Relaxed structures from a DFT study of Ta(NtBu)(NEt2)3 adsorbed on fluorinated monoclinic HfO2(-111), with 18.3 F per nm²

They can include metastable forms and reference structures, such as a clean host or a free molecule. Learned potentials proposed many of the starting structures, and made any amorphous part.

A slab (F64Hf48O64), relaxed in r2SCAN+rVV10 with the first 64 atoms held:
176
Lattice="14.5298 0 0 -5.9445 12.018 0 0 0 28" pbc="T T F"
F -1.193 2.965 5
F 6.072 2.965 5
F -4.166 8.973 5
F 3.099 8.973 5
F 3.306 3.87 5.549
F 10.571 3.87 5.549
F 0.333 9.879 5.549
F 7.598 9.879 5.549
F 3.606 1.251 5.791
F 10.871 1.251 5.791
F 0.634 7.26 5.791
F 7.899 7.26 5.791
F 1.151 2.076 5.911
F 8.416 2.076 5.911
F -1.821 8.085 5.911
F 5.444 8.085 5.911
F -1.572 5.161 6.112
F 5.693 5.161 6.112
F -4.544 11.17 6.112
F 2.72 11.17 6.112
F 6.297 0.886 6.436
F 13.562 0.886 6.436
F 3.325 6.895 6.436
F 10.59 6.895 6.436
Hf -0.666 3.264 6.786
Hf 6.599 3.264 6.786
O 0.998 4.401 6.83
O 8.263 4.401 6.83
Hf -3.638 9.273 6.786
Hf 3.627 9.273 6.786
O -1.975 10.41 6.83
O 5.29 10.41 6.83
Hf 2.583 2.976 7.045
Hf 9.848 2.976 7.045
Hf -0.39 8.985 7.045
Hf 6.875 8.985 7.045
Hf 4.534 0.224 7.232
Hf 11.798 0.224 7.232
Hf 1.561 6.233 7.232
Hf 8.826 6.233 7.232
F 4.669 2.536 7.5
F 11.934 2.536 7.5
F 1.697 8.545 7.5
F 8.962 8.545 7.5
Hf 0.594 0.057 7.713
Hf 7.859 0.057 7.713
Hf -2.378 6.066 7.713
Hf 4.886 6.066 7.713
F 2.597 0.855 7.872
F 9.862 0.855 7.872
O 3.184 4.897 7.941
O 10.449 4.897 7.941
F -0.375 6.864 7.872
F 6.89 6.864 7.872
O 0.212 10.906 7.941
O 7.477 10.906 7.941
O 0.46 2.122 8.205
O 7.725 2.122 8.205
O -2.512 8.131 8.205
O 4.753 8.131 8.205
O -1.278 4.492 8.454
O 5.987 4.492 8.454
O -4.251 10.501 8.454
O 3.014 10.501 8.454
O 4.758 0.587 9.176
O 12.023 0.587 9.176
O 1.796 6.59 9.165
O 9.061 6.59 9.166
O 2.833 2.833 9.496
O 10.098 2.833 9.495
O -0.151 8.86 9.478
O 7.114 8.86 9.477
O 0.308 0.109 9.816
O 7.574 0.109 9.816
O -2.662 6.117 9.818
O 4.602 6.117 9.818
Hf 2.783 4.912 10.087
Hf 10.048 4.912 10.087
Hf -0.21 10.952 10.104
Hf 7.055 10.952 10.103
Hf 0.917 2.141 10.295
Hf 8.181 2.142 10.294
O 0.877 4.236 10.252
O 8.142 4.237 10.252
Hf -2.052 8.156 10.303
Hf 5.213 8.155 10.304
O -2.108 10.254 10.265
O 5.157 10.253 10.265
O -1.081 2.591 10.527
O 6.184 2.591 10.526
Hf -1.118 4.686 10.515
Hf 6.147 4.686 10.516
Hf -4.095 10.695 10.504
Hf 3.17 10.695 10.504
O -4.051 8.595 10.55
O 3.213 8.595 10.551
Hf 4.299 1.886 10.746
Hf 11.564 1.887 10.744
Hf 1.313 7.897 10.691
Hf 8.577 7.897 10.691
O 2.45 0.696 10.999
O 9.714 0.696 10.999
O -0.519 6.728 10.978
O 6.746 6.729 10.978
O 1.258 9.998 11.341
O 8.523 9.997 11.339
O 4.246 3.98 11.354
O 11.511 3.981 11.353
O 2.3 6.222 11.621
O 9.565 6.223 11.622
O 5.276 0.223 11.664
O 12.538 0.222 11.663
O 1.027 2.315 12.348
O 8.291 2.314 12.348
O -1.845 8.396 12.357
O 5.419 8.396 12.357
O -0.61 4.746 12.583
O 6.655 4.746 12.583
O -3.699 10.696 12.609
O 3.566 10.696 12.61
O 0.931 7.918 12.833
O 8.195 7.919 12.833
O 3.83 1.924 12.885
O 11.095 1.925 12.884
F -2.784 5.995 12.917
F 4.481 5.994 12.915
Hf 2.13 0.76 13.091
Hf 9.395 0.761 13.089
Hf -0.787 6.782 13.093
Hf 6.478 6.782 13.093
F -5.823 11.955 13.098
F 1.443 11.952 13.107
F 2.365 4.276 13.301
F 9.63 4.276 13.3
F -0.539 10.353 13.446
F 6.724 10.352 13.443
Hf 2.531 6.582 13.55
Hf 9.796 6.585 13.551
Hf 1.584 9.808 13.634
Hf 8.847 9.812 13.636
Hf 5.443 0.626 13.656
Hf 12.708 0.626 13.654
Hf 4.453 3.856 13.771
Hf 11.718 3.856 13.771
O -1.227 2.483 13.923
O 6.037 2.484 13.923
O -4.124 8.404 13.93
O 3.142 8.401 13.929
Hf 0.444 3.583 14.035
Hf 7.709 3.583 14.035
Hf -2.492 9.592 14.068
Hf 4.772 9.591 14.07
F 0.77 5.974 14.392
F 8.035 5.974 14.392
F -2.292 11.913 14.365
F 4.973 11.915 14.366
F 1.378 1.713 14.694
F 8.643 1.713 14.694
F -1.578 7.697 14.698
F 5.686 7.696 14.698
F -1.356 4.789 14.864
F 5.91 4.789 14.864
F -4.368 10.714 14.905
F 2.901 10.705 14.908
F 3.466 5.536 14.989
F 10.729 5.537 14.989
F 8.078 9.049 15.193
F 0.812 9.052 15.192
F 3.765 2.941 15.272
F 11.03 2.941 15.272
F 7.526 11.942 15.27
F 0.255 11.951 15.278
F 0.95 3.889 15.825
F 8.216 3.889 15.825
F -2.054 9.837 15.878
F 5.22 9.84 15.877

The free adsorbate (C16H39N4Ta), relaxed in r2SCAN+rVV10:
60
C16H39N4Ta
Ta -0.032 -0.012 -0.174
C 0.437 0.425 3.758
C 0.92 1.302 2.596
C 0.294 2.698 2.708
C 2.449 1.416 2.648
N 0.521 0.703 1.356
H -0.65 0.332 3.736
H 0.73 0.855 4.719
H 0.867 -0.575 3.677
H 0.573 3.178 3.649
H -0.795 2.625 2.662
H 0.628 3.328 1.882
H 2.814 2.044 1.834
H 2.905 0.429 2.55
H 2.772 1.855 3.595
C -2.371 -2.106 2.329
C -2.543 -0.907 1.404
N -1.741 -0.977 0.188
C -2.12 -2.035 -0.744
C -3.534 -1.906 -1.301
H -1.319 -2.227 2.594
H -2.716 -3.033 1.865
H -2.945 -1.965 3.247
H -2.249 0.001 1.933
H -3.605 -0.787 1.15
H -1.995 -3.027 -0.286
H -1.412 -2.019 -1.583
H -4.286 -2.054 -0.525
H -3.706 -2.66 -2.072
H -3.69 -0.919 -1.739
C -2.703 1.9 -2.215
C -1.398 1.167 -2.509
N -0.342 1.427 -1.538
C 0.163 2.793 -1.587
C 1.63 2.878 -1.202
H -3.465 1.658 -2.959
H -2.555 2.981 -2.227
H -3.075 1.618 -1.228
H -1.042 1.431 -3.516
H -1.603 0.088 -2.538
H 0.039 3.173 -2.611
H -0.424 3.459 -0.938
H 2.239 2.281 -1.884
H 1.979 3.912 -1.232
H 1.779 2.493 -0.191
C 3.807 -0.724 -0.389
C 2.617 -1.621 -0.063
N 1.403 -1.258 -0.786
C 1.384 -1.661 -2.188
C 1.261 -3.167 -2.406
H 4.687 -1.028 0.183
H 3.571 0.311 -0.137
H 4.069 -0.767 -1.448
H 2.4 -1.556 1.005
H 2.877 -2.668 -0.263
H 0.537 -1.162 -2.68
H 2.275 -1.287 -2.713
H 1.182 -3.394 -3.472
H 2.13 -3.7 -2.021
H 0.377 -3.559 -1.9
